Relaxed structures from a DFT study of a free-standing (-111) film of 5 cation layers cut from monoclinic (P21/c) HfO2; with 6 H2O taken up on each face per 44 Å² cell

They can include metastable forms, forms that only their symmetry keeps from distorting, and reference structures, such as a clean host or a free molecule. Many lattices were held, and may come from another functional. Learned potentials proposed many of the starting structures, and made any amorphous part.

A film (24 H, 20 Hf and 52 O atoms), relaxed in r2SCAN+rVV10:
96
Lattice="6.6928 0 0 3.2212 6.5086 0 0 0 36.3" pbc="T T F"
H 5.437 2.856 7.025
H 8.426 4.665 7.685
O 8.921 5.498 7.668
O 5.551 2.925 7.976
H 6.552 2.862 8.171
H 8.444 6.127 8.242
O 8.036 2.842 8.532
H 3.411 5.032 8.693
H 4.974 1.657 8.934
H 1.685 1.976 8.88
H 4.687 4.082 8.898
H 8.122 3.433 9.332
O 4.111 4.746 9.347
H 5.041 6.405 9.477
H 3.724 0.827 9.59
O 4.762 0.922 9.56
O 2.277 0.679 9.825
H 8.251 5.366 10.238
O 8.336 4.454 10.556
O 5.56 3.471 11.119
O 0.126 0.052 11.366
Hf 3.642 4.413 11.536
O 3.327 2.392 11.6
Hf 5.341 1.484 11.759
Hf 2.038 0.829 11.944
O 7.198 6.429 11.996
Hf 7 4.405 12.277
O 7.32 2.268 12.539
O 5.092 5.315 12.777
O 2.3 4.488 13.1
O 5.126 1.844 13.752
O 2.335 1.082 14.136
O 6.815 4.177 14.379
Hf 7.065 1.982 14.662
O 3.393 6.47 14.816
Hf 5.324 5.597 14.943
Hf 8.802 4.905 15.088
O 4.044 4.022 15.229
Hf 3.84 1.997 15.347
O 7.301 6.326 15.661
O 1.87 2.904 15.873
O 5.773 2.107 16.242
O 5.13 6.009 16.922
O 9.041 5.193 17.285
O 3.607 1.781 17.492
Hf 7.074 6.105 17.798
O 6.869 4.077 17.921
Hf 2.113 3.19 18.065
Hf 5.576 2.522 18.234
O 0.82 1.636 18.378
Hf 3.836 6.116 18.501
O 4.082 3.931 18.808
O 5.341 0.519 19.014
O 5.78 6.212 19.377
O 1.916 3.605 20.058
O 5.819 2.808 20.427
O 3.609 5.895 20.638
Hf 3.849 3.715 20.952
O 3.645 1.689 21.071
Hf 5.579 0.807 21.211
Hf 2.364 0.114 21.356
O 7.517 5.75 21.483
Hf 7.317 3.73 21.638
O 0.874 1.534 21.92
O 5.354 4.63 22.164
O 2.563 3.868 22.547
O 5.389 1.223 23.199
O 2.597 0.396 23.522
O 7.062 3.444 23.761
Hf 0.689 1.306 24.023
O 3.712 5.791 24.305
Hf 5.651 4.883 24.356
Hf 2.348 4.227 24.54
O 4.362 3.319 24.7
Hf 4.047 1.298 24.764
O 7.564 5.659 24.933
O 2.129 2.24 25.181
O 6.046 1.258 25.744
H 6.132 0.346 26.061
O 5.413 5.032 26.475
O 2.928 4.787 26.74
H 3.965 4.883 26.71
H 5.87 5.815 26.822
O 3.579 0.965 26.953
H 6.261 2.278 26.968
H 3.004 1.628 27.403
H 6.006 3.735 27.42
H 2.717 4.052 27.366
H 4.28 0.679 27.606
O 6.348 2.869 27.769
H 7.831 2.848 28.129
H 9.161 6.091 28.057
O 2.14 2.783 28.324
O 5.463 0.212 28.632
H 5.96 1.044 28.615
H 2.254 2.853 29.275

A film (24 H, 20 Hf and 52 O atoms), relaxed in r2SCAN+rVV10:
96
Lattice="6.6928 0 0 3.2212 6.5086 0 0 0 36" pbc="T T F"
H 5.431 2.871 6.981
H 8.426 4.677 7.644
O 8.922 5.51 7.63
O 5.547 2.939 7.932
H 6.549 2.874 8.125
H 8.444 6.139 8.203
O 8.033 2.854 8.485
H 3.41 5.043 8.655
H 1.681 1.988 8.834
H 4.971 1.671 8.893
H 4.686 4.093 8.857
H 8.119 3.443 9.287
O 4.111 4.756 9.308
H 5.038 6.418 9.436
H 3.723 0.84 9.548
O 4.76 0.935 9.518
O 2.273 0.693 9.783
H 8.249 5.372 10.198
O 8.336 4.46 10.515
O 5.56 3.478 11.079
O 0.124 0.06 11.326
Hf 3.641 4.421 11.496
O 3.326 2.4 11.564
Hf 5.34 1.491 11.719
Hf 2.038 0.836 11.903
O 7.196 6.436 11.95
Hf 7 4.413 12.236
O 7.32 2.275 12.5
O 5.092 5.323 12.737
O 2.298 4.502 13.059
O 5.127 1.842 13.713
O 2.336 1.086 14.097
O 6.815 4.184 14.339
Hf 7.065 1.988 14.622
O 3.394 6.478 14.789
Hf 5.325 5.602 14.905
Hf 8.803 4.909 15.049
O 4.042 4.026 15.177
Hf 3.84 2.002 15.308
O 7.304 6.329 15.628
O 1.869 2.908 15.834
O 5.771 2.127 16.201
O 5.135 5.988 16.887
O 9.043 5.187 17.251
O 3.609 1.781 17.452
Hf 7.076 6.103 17.764
O 6.875 4.078 17.917
Hf 2.116 3.186 18.029
Hf 5.58 2.516 18.198
O 0.817 1.629 18.312
Hf 3.838 6.114 18.466
O 4.089 3.925 18.78
O 5.342 0.516 18.981
O 5.777 6.245 19.338
O 1.929 3.542 20.03
O 5.826 2.781 20.402
O 3.614 5.882 20.598
Hf 3.856 3.698 20.918
O 3.661 1.679 21.108
Hf 5.586 0.782 21.192
Hf 2.369 0.098 21.326
O 7.509 5.723 21.4
Hf 7.327 3.708 21.608
O 0.877 1.504 21.918
O 5.356 4.615 22.133
O 2.564 3.927 22.498
O 5.416 1.08 23.203
O 2.59 0.343 23.5
O 7.076 3.396 23.714
Hf 0.679 1.253 24.029
Hf 5.67 4.832 24.315
O 4.332 3.259 24.524
Hf 2.371 4.174 24.506
O 3.758 5.775 24.513
Hf 4.045 1.234 24.752
O 7.594 5.618 24.87
O 2.138 2.196 25.16
O 6.014 1.517 25.76
H 5.981 2.459 26.009
O 5.745 4.581 26.432
O 2.829 4.464 26.738
H 4.848 4.413 26.762
H 6.389 6.077 26.777
O 3.417 0.541 26.87
H 2.807 5.41 26.953
H 7.077 1.174 27.068
H 2.591 0.926 27.247
H 2.114 4.086 27.35
H 6.828 4.025 27.635
O 0.94 1.089 27.881
H 4.723 0.254 28.227
H 7.545 2.793 28.31
O 7.559 3.774 28.256
H 0.363 0.565 28.471
O 8.627 6.369 28.799
H 8.279 5.492 29.019

A film (24 H, 20 Hf and 52 O atoms), relaxed in r2SCAN+rVV10:
96
Lattice="6.6928 0 0 3.2212 6.5086 0 0 0 36.3" pbc="T T F"
H 5.362 3.031 6.99
H 8.489 5.006 7.7
O 5.564 3.168 7.918
H 6.559 3.04 8.041
O 8.967 5.789 7.995
O 8.079 2.892 8.4
H 3.064 5.424 8.521
H 1.597 1.98 8.672
H 5.218 0.433 8.959
H 5.012 1.986 8.956
H 4.715 4.322 9.016
H 8.192 3.391 9.255
O 4.857 1.184 9.52
O 4.171 4.975 9.491
H 3.133 0.69 9.568
H 4.959 6.218 9.562
O 2.182 0.625 9.806
H 8.246 5.19 10.09
O 8.343 4.358 10.571
O 5.567 3.468 11.171
O 0.132 0.102 11.418
Hf 3.666 4.432 11.513
O 3.319 2.401 11.62
Hf 5.337 1.5 11.786
O 7.181 6.439 11.912
Hf 2.031 0.854 12.028
Hf 7.014 4.425 12.294
O 7.326 2.296 12.598
O 5.103 5.335 12.804
O 2.293 4.553 13.111
O 5.118 1.821 13.786
O 2.34 1.081 14.159
O 6.815 4.187 14.407
Hf 7.055 1.993 14.698
O 3.4 6.483 14.869
Hf 5.323 5.593 14.975
Hf 8.804 4.912 15.101
O 4.038 4.023 15.236
Hf 3.839 2 15.383
O 7.301 6.33 15.695
O 1.87 2.906 15.897
O 5.763 2.133 16.273
O 5.134 5.991 16.956
O 9.041 5.19 17.318
O 3.604 1.779 17.524
Hf 7.076 6.1 17.83
O 6.87 4.075 17.967
Hf 2.112 3.19 18.098
Hf 5.574 2.52 18.271
O 0.818 1.631 18.395
Hf 3.836 6.112 18.532
O 4.082 3.927 18.844
O 5.341 0.517 19.047
O 5.779 6.216 19.41
O 1.916 3.591 20.093
O 5.819 2.801 20.461
O 3.608 5.889 20.67
Hf 3.848 3.709 20.987
O 3.646 1.683 21.111
Hf 5.579 0.799 21.246
Hf 2.364 0.108 21.389
O 7.516 5.742 21.512
Hf 7.316 3.723 21.673
O 0.873 1.527 21.956
O 5.353 4.624 22.198
O 2.562 3.864 22.582
O 5.389 1.212 23.235
O 2.596 0.388 23.558
O 7.061 3.436 23.796
Hf 0.688 1.298 24.058
O 3.712 5.783 24.34
Hf 5.65 4.875 24.39
Hf 2.348 4.22 24.576
O 4.362 3.311 24.732
Hf 4.047 1.29 24.799
O 7.563 5.651 24.968
O 2.129 2.233 25.216
O 6.045 1.25 25.779
H 6.131 0.338 26.096
O 5.413 5.022 26.51
H 3.965 4.876 26.744
O 2.927 4.781 26.775
H 5.87 5.805 26.857
O 3.578 0.957 26.987
H 6.26 2.269 27.004
H 3.002 1.621 27.437
H 2.715 4.047 27.401
H 6.004 3.725 27.456
H 4.277 0.671 27.642
O 6.346 2.859 27.805
H 9.16 6.087 28.097
H 7.83 2.841 28.165
O 2.139 2.778 28.359
O 5.46 0.207 28.671
H 5.954 1.041 28.654
H 2.254 2.846 29.31

A film (24 H, 20 Hf and 52 O atoms), relaxed in r2SCAN+rVV10:
96
Lattice="6.6928 0 0 3.2212 6.5086 0 0 0 35.6" pbc="T T F"
H 7.279 1.891 7.011
O 9.049 5.251 7.129
H 9.429 6.148 7.083
H 8.127 5.371 7.423
O 7.041 1.177 7.609
H 1.083 1.132 8.325
H 3.319 4.681 8.274
O 6.49 5.272 8.385
H 5.711 1.415 8.518
H 4.904 4.646 8.67
H 6.198 6.145 8.724
O 3.998 4.341 8.941
H 4.731 2.554 8.974
O 4.929 1.606 9.11
H 7.107 4.936 9.077
H 2.953 1.492 9.207
O 2.106 1.089 9.442
H 8.295 3.306 9.85
O 8.299 4.215 10.188
O 5.544 3.549 10.836
O 0.125 0.083 10.914
Hf 3.619 4.468 11.164
Hf 5.339 1.527 11.4
O 3.371 2.437 11.368
O 7.178 6.449 11.413
Hf 2.028 0.87 11.562
Hf 7.004 4.472 11.916
O 7.311 2.287 12.188
O 5.082 5.407 12.422
O 8.971 4.632 12.722
O 5.138 1.778 13.407
O 2.343 1.105 13.777
O 6.812 4.203 14.008
Hf 7.067 2 14.303
O 3.405 6.5 14.527
Hf 5.323 5.623 14.586
Hf 8.803 4.928 14.736
O 4.036 4.034 14.802
Hf 3.844 2.016 14.989
O 7.303 6.339 15.317
O 1.871 2.931 15.514
O 5.768 2.174 15.88
O 5.14 5.968 16.578
O 9.046 5.192 16.937
O 3.608 1.789 17.129
Hf 7.075 6.107 17.45
O 6.88 4.086 17.619
Hf 2.116 3.193 17.719
Hf 5.58 2.525 17.881
O 0.816 1.632 17.981
Hf 3.841 6.119 18.151
O 4.088 3.929 18.47
O 5.342 0.526 18.663
O 5.777 6.258 19.023
O 1.928 3.543 19.72
O 5.824 2.786 20.086
O 3.614 5.887 20.283
Hf 3.852 3.701 20.611
O 3.659 1.684 20.799
Hf 5.585 0.789 20.864
Hf 2.372 0.095 21.015
O 7.512 5.726 21.074
Hf 7.321 3.717 21.297
O 0.883 1.514 21.592
O 5.352 4.613 21.824
O 2.556 3.94 22.192
O 5.417 1.084 22.878
O 2.611 0.311 23.178
O 7.076 3.43 23.411
Hf 0.69 1.245 23.685
Hf 5.666 4.847 24.038
O 4.323 3.28 24.23
Hf 2.355 4.19 24.2
O 3.738 5.776 24.187
Hf 4.075 1.249 24.435
O 7.569 5.634 24.686
O 2.149 2.168 24.764
O 6.088 1.502 25.412
H 6.092 2.411 25.75
O 5.589 4.625 26.157
H 4.741 4.222 26.392
H 0.587 0.779 26.521
O 2.764 4.11 26.489
H 2.961 3.163 26.625
O 3.696 1.376 26.657
H 2.79 1.07 26.928
H 4.717 6.078 26.873
H 8.674 4.3 27.081
O 1.205 0.444 27.212
H 4.374 1.034 27.324
H 6.61 4.582 27.275
O 7.345 4.537 27.99
H 6.259 0.342 28.172
O 5.337 0.462 28.466
H 8.178 6.074 28.512
H 7.107 3.824 28.589

A film (24 H, 20 Hf and 52 O atoms), relaxed in r2SCAN+rVV10:
96
Lattice="6.6928 0 0 3.2212 6.5086 0 0 0 35.6" pbc="T T F"
H 6.16 0.067 7.024
H 7.29 2.519 7.201
O 9.066 5.666 7.152
H 8.102 5.699 7.299
O 7.039 1.711 7.656
H 1.087 1.491 8.324
H 3.319 4.928 8.307
O 6.491 5.364 8.299
H 5.705 1.663 8.588
H 4.854 4.585 8.625
H 6.09 6.179 8.688
O 3.931 4.462 8.936
H 7.043 4.975 9.013
H 5.043 0.344 9.054
O 4.967 1.305 9.16
H 2.965 1.588 9.232
O 2.123 1.147 9.425
H 8.293 3.359 9.801
O 8.291 4.26 10.157
O 5.552 3.546 10.767
O 0.134 0.104 10.934
Hf 3.625 4.478 11.135
Hf 5.34 1.562 11.406
O 3.37 2.462 11.39
O 7.173 6.467 11.388
Hf 2.029 0.885 11.55
Hf 7.002 4.483 11.89
O 7.309 2.313 12.179
O 5.092 5.4 12.396
O 8.962 4.659 12.696
O 5.139 1.789 13.407
O 2.34 1.11 13.76
O 6.812 4.215 13.991
Hf 7.067 2.013 14.294
O 0.184 0.002 14.512
Hf 5.323 5.63 14.57
Hf 8.802 4.94 14.711
O 4.031 4.043 14.777
Hf 3.839 2.026 14.98
O 7.302 6.35 15.303
O 1.87 2.942 15.499
O 5.766 2.191 15.869
O 5.141 5.969 16.562
O 9.046 5.2 16.921
O 3.607 1.798 17.117
Hf 7.077 6.115 17.434
O 6.881 4.095 17.612
Hf 2.116 3.203 17.705
Hf 5.581 2.533 17.869
O 0.816 1.639 17.961
Hf 3.843 6.127 18.135
O 4.088 3.937 18.457
O 5.344 0.534 18.649
O 5.778 6.27 19.006
O 1.93 3.546 19.707
O 5.826 2.793 20.073
O 3.616 5.894 20.267
Hf 3.854 3.708 20.597
O 3.662 1.691 20.788
Hf 5.587 0.795 20.85
Hf 2.374 0.101 20.999
O 7.513 5.732 21.056
Hf 7.323 3.724 21.283
O 0.885 1.52 21.578
O 5.354 4.62 21.809
O 2.558 3.949 22.178
O 5.42 1.089 22.864
O 2.615 0.317 23.164
O 7.078 3.436 23.397
Hf 0.693 1.251 23.671
Hf 5.669 4.854 24.023
O 4.326 3.287 24.215
Hf 2.358 4.197 24.186
O 3.741 5.783 24.174
Hf 4.078 1.256 24.421
O 2.153 2.175 24.749
O 7.572 5.64 24.672
O 6.091 1.509 25.398
H 6.095 2.418 25.736
O 5.591 4.632 26.143
H 4.743 4.23 26.378
H 0.591 0.787 26.508
O 2.768 4.116 26.475
O 3.699 1.383 26.643
H 2.965 3.169 26.611
H 2.793 1.077 26.914
H 4.721 6.086 26.859
H 8.678 4.307 27.068
O 1.209 0.451 27.199
H 4.378 1.042 27.31
H 6.613 4.589 27.26
O 7.348 4.545 27.976
H 6.262 0.351 28.159
O 5.34 0.47 28.452
H 8.181 6.082 28.498
H 7.109 3.833 28.576

A film (24 H, 20 Hf and 52 O atoms), relaxed in r2SCAN+rVV10:
96
Lattice="6.6928 0 0 3.2212 6.5086 0 0 0 35.5" pbc="T T F"
H 6.163 0.074 6.989
O 9.07 5.673 7.12
H 7.289 2.532 7.174
H 8.106 5.703 7.263
O 7.039 1.721 7.625
H 1.088 1.496 8.29
H 3.323 4.93 8.273
O 6.495 5.363 8.265
H 5.705 1.666 8.555
H 4.857 4.583 8.59
H 6.093 6.177 8.654
O 3.934 4.46 8.9
H 5.046 0.343 9.013
H 7.047 4.973 8.979
O 4.968 1.303 9.124
H 2.967 1.587 9.197
O 2.124 1.146 9.389
H 8.293 3.351 9.764
O 8.293 4.253 10.121
O 5.553 3.539 10.73
O 0.136 0.098 10.896
Hf 3.626 4.472 11.099
O 7.174 6.46 11.349
Hf 5.341 1.555 11.369
O 3.372 2.456 11.357
Hf 2.03 0.879 11.514
Hf 7.003 4.476 11.853
O 7.311 2.306 12.144
O 5.093 5.393 12.359
O 8.962 4.655 12.658
O 5.141 1.777 13.371
O 2.342 1.101 13.724
O 6.813 4.206 13.954
Hf 7.068 2.004 14.257
Hf 5.324 5.62 14.534
O 3.407 6.503 14.48
O 4.032 4.033 14.736
Hf 8.803 4.931 14.674
Hf 3.841 2.016 14.943
O 7.304 6.34 15.268
O 1.872 2.933 15.462
O 5.766 2.185 15.832
O 5.143 5.952 16.527
O 9.047 5.188 16.885
O 3.608 1.785 17.08
Hf 7.078 6.103 17.399
O 6.883 4.083 17.582
Hf 2.117 3.191 17.667
Hf 5.582 2.518 17.833
O 0.817 1.625 17.918
Hf 3.843 6.115 18.1
O 4.091 3.924 18.42
O 5.345 0.521 18.615
O 5.778 6.264 18.972
O 1.933 3.524 19.668
O 5.828 2.776 20.038
O 3.617 5.877 20.232
Hf 3.859 3.692 20.557
Hf 5.589 0.777 20.826
O 3.668 1.676 20.762
Hf 2.376 0.089 20.966
O 7.513 5.715 21.021
Hf 7.324 3.705 21.243
O 0.886 1.503 21.545
O 5.357 4.608 21.775
O 2.558 3.931 22.129
O 5.429 1.056 22.841
O 2.605 0.317 23.141
O 7.081 3.404 23.356
Hf 0.695 1.234 23.647
Hf 5.669 4.831 23.986
O 4.327 3.253 24.145
Hf 2.358 4.155 24.131
O 3.746 5.758 24.15
Hf 4.072 1.238 24.401
O 7.563 5.611 24.603
O 2.145 2.171 24.77
O 6.098 1.456 25.38
H 6.097 2.358 25.736
O 5.573 4.568 26.11
H 4.73 4.127 26.302
O 2.729 4.408 26.377
H 0.65 0.739 26.523
H 9.341 5.368 26.486
O 3.763 1.25 26.6
H 4.825 6.044 26.847
H 2.84 1.128 26.909
H 8.685 4.044 26.945
O 1.203 0.351 27.236
H 4.374 0.78 27.227
H 6.608 4.216 27.209
O 7.349 3.99 27.874
H 6.284 0.007 28.237
H 7.098 3.179 28.325
O 5.32 0.037 28.379
H 8.227 5.636 28.511
